Relaxed structures from a DFT study of anatase TiO2 with 1 Be for Ti and 1 O vacancy in 16 formula units; lowest arrangement found, stress-free

They can include metastable forms, forms that only their symmetry keeps from distorting, and reference structures, such as a clean host or a free molecule. Many lattices were held, and may come from another functional. Learned potentials proposed many of the starting structures, and made any amorphous part.

A crystal, started in the anatase structure (1 Be, 31 O and 15 Ti atoms), loosely relaxed in PBEsol with the lattice free:
47
Lattice="7.4908 -0.0031 -0.0184 -0.0031 7.5289 -0.0054 -0.0232 -0.0068 9.6424" pbc="T T T"
Ti 3.811 0.067 -0.002
Ti 7.458 3.886 0.021
Ti 7.429 0.022 0.06
O 3.901 5.717 0.319
O 7.319 5.726 0.294
O 0.062 1.984 0.431
O 3.631 1.963 0.371
O 3.792 0.083 1.946
O 3.79 3.824 1.924
O 7.379 0.076 1.986
O 7.383 3.874 1.975
O 1.86 5.691 2.167
Ti 7.427 2.002 2.342
Ti 3.592 5.717 2.303
Ti 3.694 1.956 2.35
Ti 0.043 5.776 2.615
O 1.822 2.011 2.773
O 5.562 1.986 2.804
O 5.568 5.695 3.031
O 0.495 5.887 4.312
O 3.664 1.813 4.354
O 7.449 1.864 4.366
O 3.362 5.773 4.352
Ti 1.816 2.146 4.744
Ti 5.556 1.901 4.774
Ti 5.134 5.691 4.793
Be 1.862 5.445 4.994
O 5.508 0.007 5.212
O 1.846 3.839 5.244
O 5.463 3.805 5.175
O 1.815 1.579 6.511
O 5.622 1.905 6.74
O 1.883 5.781 6.658
O 5.503 5.662 6.8
Ti 5.597 0.025 7.183
Ti 5.602 3.79 7.16
Ti 1.834 3.986 7.23
Ti 1.818 7.505 7.419
O 3.671 3.7 7.584
O -0.009 3.771 7.573
O 7.43 7.483 7.638
O 3.726 0.019 7.663
O 5.587 3.736 9.132
O 5.595 0.244 9.2
O 1.831 3.99 9.168
O 1.832 0.023 9.273
Ti 3.736 3.819 9.601

A crystal, started in the anatase structure (1 Be, 31 O and 15 Ti atoms), loosely relaxed in PBEsol with the lattice free:
47
Lattice="7.5499 -0.0042 -0.0071 -0.0042 7.5126 -0.0024 -0.0089 -0.0032 9.5691" pbc="T T T"
Ti 7.496 0.001 0.041
Ti 3.818 3.805 0.036
Ti 7.535 3.797 0.011
Ti 3.836 7.498 0.058
O 0.048 1.911 0.415
O 3.746 1.904 0.413
O 3.84 5.653 0.361
O 7.517 5.655 0.357
O 3.817 0.025 2
O 7.539 0.031 1.98
O 3.837 3.779 1.977
O 7.523 3.777 1.97
Ti -0.001 1.916 2.38
Ti 3.788 1.907 2.38
O 1.904 5.619 2.514
Ti 0.11 5.676 2.474
Ti 3.734 5.662 2.529
O 5.671 1.915 2.818
O 1.895 1.958 2.776
O 5.703 5.634 2.82
O 0.04 1.803 4.387
O 3.75 1.851 4.383
O 3.792 5.724 4.371
O 0.087 5.778 4.393
Ti 1.876 2.173 4.717
Ti 5.606 5.662 4.704
Ti 5.657 1.883 4.781
O 5.666 0.026 5.206
O 5.714 3.771 5.165
O 1.813 3.877 5.167
Be 1.32 5.359 5.185
O 1.918 1.735 6.565
O 1.777 5.763 6.65
O 5.626 1.899 6.757
O 5.697 5.65 6.789
Ti 5.712 3.789 7.14
Ti 5.662 0.01 7.16
Ti 1.94 3.812 7.216
Ti 1.886 7.503 7.384
O 3.758 3.78 7.527
O 7.536 0.068 7.609
O 0.028 3.719 7.556
O 3.774 7.496 7.604
O 5.665 3.736 9.123
O 1.899 3.817 9.118
O 5.659 0.076 9.183
O 1.884 7.507 9.209

A crystal, started in the anatase structure (1 Be, 31 O and 15 Ti atoms), relaxed in PBEsol with the lattice free:
47
Lattice="7.5264 -0.0022 -0.0034 -0.0022 7.5578 0.0446 -0.0043 0.0555 9.6015" pbc="T T T"
Ti 7.518 3.79 0.044
Ti 7.48 7.51 0.133
Ti 3.81 7.553 0.096
O 3.771 1.9 0.415
O 7.511 1.897 0.441
O 0.011 5.663 0.445
O 3.751 5.669 0.427
O 3.834 3.765 1.981
O 7.469 3.775 2.011
O 3.73 7.556 2.046
O 0.049 7.54 2.077
Ti 3.778 1.902 2.391
Ti 7.514 1.901 2.39
Ti 3.802 5.673 2.433
Ti 0.046 5.666 2.57
O 5.645 1.841 2.833
O 1.884 1.944 2.787
O 5.634 5.664 2.819
O 1.912 5.467 2.866
O 0.012 1.9 4.394
O 3.748 1.901 4.382
Be 2.269 5.21 4.388
O 3.746 5.711 4.4
O 7.475 5.757 4.416
Ti 1.883 2.198 4.734
Ti 5.648 1.912 4.823
Ti 5.665 5.708 4.823
O 5.619 0.039 5.245
O 5.638 3.797 5.225
O 1.909 3.927 5.228
O 1.872 1.561 6.435
O 5.649 1.912 6.806
O 5.632 5.692 6.832
O 1.892 5.84 6.878
Ti 5.642 3.805 7.197
Ti 1.868 4.101 7.228
Ti 5.636 7.576 7.25
Ti 1.859 7.57 7.478
O 0.026 3.779 7.597
O 3.727 3.767 7.597
O 3.779 0.043 7.68
O 7.492 7.579 7.726
O 1.874 3.888 9.189
O 5.642 3.857 9.169
O 1.872 0.119 9.281
O 5.643 0.063 9.258
Ti 3.764 3.835 9.613

A crystal, started in the anatase structure (1 Be, 31 O and 15 Ti atoms), relaxed in r2SCAN+rVV10 with the lattice free:
47
Lattice="7.5405 -0.0023 -0.0057 -0.0023 7.5535 0.0349 -0.0072 0.0434 9.5781" pbc="T T T"
Ti 7.531 3.787 0.035
Ti 3.815 7.547 0.077
Ti 7.493 7.503 0.115
O 3.782 1.896 0.407
O 7.518 1.892 0.432
O 0.019 5.657 0.432
O 3.752 5.664 0.412
O 3.847 3.762 1.976
O 7.476 3.771 2.007
O 3.726 7.552 2.031
O 0.059 7.535 2.064
Ti 3.782 1.9 2.384
Ti 7.528 1.897 2.381
Ti 3.814 5.672 2.419
Ti 0.056 5.662 2.564
O 5.654 1.836 2.821
O 1.886 1.959 2.772
O 5.645 5.674 2.799
O 1.918 5.461 2.856
O 0.016 1.871 4.389
O 3.748 1.877 4.375
Be 2.291 5.19 4.365
O 3.752 5.701 4.386
O 7.487 5.752 4.405
Ti 1.885 2.184 4.725
Ti 5.658 1.9 4.805
Ti 5.675 5.696 4.801
O 5.624 0.03 5.229
O 5.647 3.784 5.196
O 1.91 3.918 5.194
O 1.872 1.6 6.454
O 5.657 1.904 6.79
O 5.638 5.68 6.812
O 1.891 5.824 6.857
Ti 5.648 3.795 7.176
Ti 1.865 4.079 7.198
Ti 5.642 7.564 7.222
Ti 1.856 7.565 7.44
O 0.021 3.774 7.57
O 3.731 3.76 7.567
O 3.781 0.04 7.652
O 7.503 7.571 7.687
O 5.649 3.841 9.145
O 1.874 3.858 9.163
O 1.872 0.104 9.251
O 5.647 7.591 9.273
Ti 3.765 3.817 9.58

A crystal, started in the anatase structure (1 Be, 31 O and 15 Ti atoms), relaxed in LDA with the lattice free:
47
Lattice="7.4681 -0.0011 -0.0048 -0.0011 7.4842 0.0361 -0.006 0.0448 9.5055" pbc="T T T"
Ti 7.464 3.751 0.03
Ti 7.427 7.443 0.115
Ti 3.779 7.476 0.083
O 3.739 1.877 0.406
O 7.456 1.873 0.426
O 0.019 5.604 0.437
O 3.717 5.61 0.414
O 3.806 3.727 1.963
O 7.412 3.735 1.989
O 0.045 7.467 2.05
O 3.706 7.481 2.02
Ti 3.745 1.879 2.369
Ti 7.458 1.878 2.369
Ti 3.765 5.611 2.412
Ti 0.043 5.605 2.531
O 5.601 1.83 2.803
O 1.869 1.93 2.755
O 1.898 5.423 2.825
O 5.595 5.603 2.79
O 3.714 1.854 4.348
O 0.018 1.851 4.358
Be 2.222 5.198 4.353
O 3.71 5.661 4.36
O 7.436 5.694 4.376
Ti 1.869 2.172 4.694
Ti 5.604 1.882 4.771
Ti 5.627 5.644 4.765
O 1.888 3.893 5.148
O 5.578 0.028 5.185
O 5.593 3.751 5.16
O 1.856 1.617 6.425
O 5.605 1.885 6.739
O 5.588 5.629 6.761
O 1.878 5.772 6.783
Ti 5.596 3.759 7.121
Ti 1.853 4.027 7.133
Ti 5.593 7.493 7.169
Ti 1.847 7.497 7.384
O 0.022 3.736 7.514
O 3.7 3.722 7.51
O 3.746 0.041 7.59
O 7.438 7.503 7.629
O 1.859 3.831 9.087
O 5.597 3.808 9.078
O 5.598 0.042 9.159
O 1.858 0.094 9.184
Ti 3.732 3.786 9.508
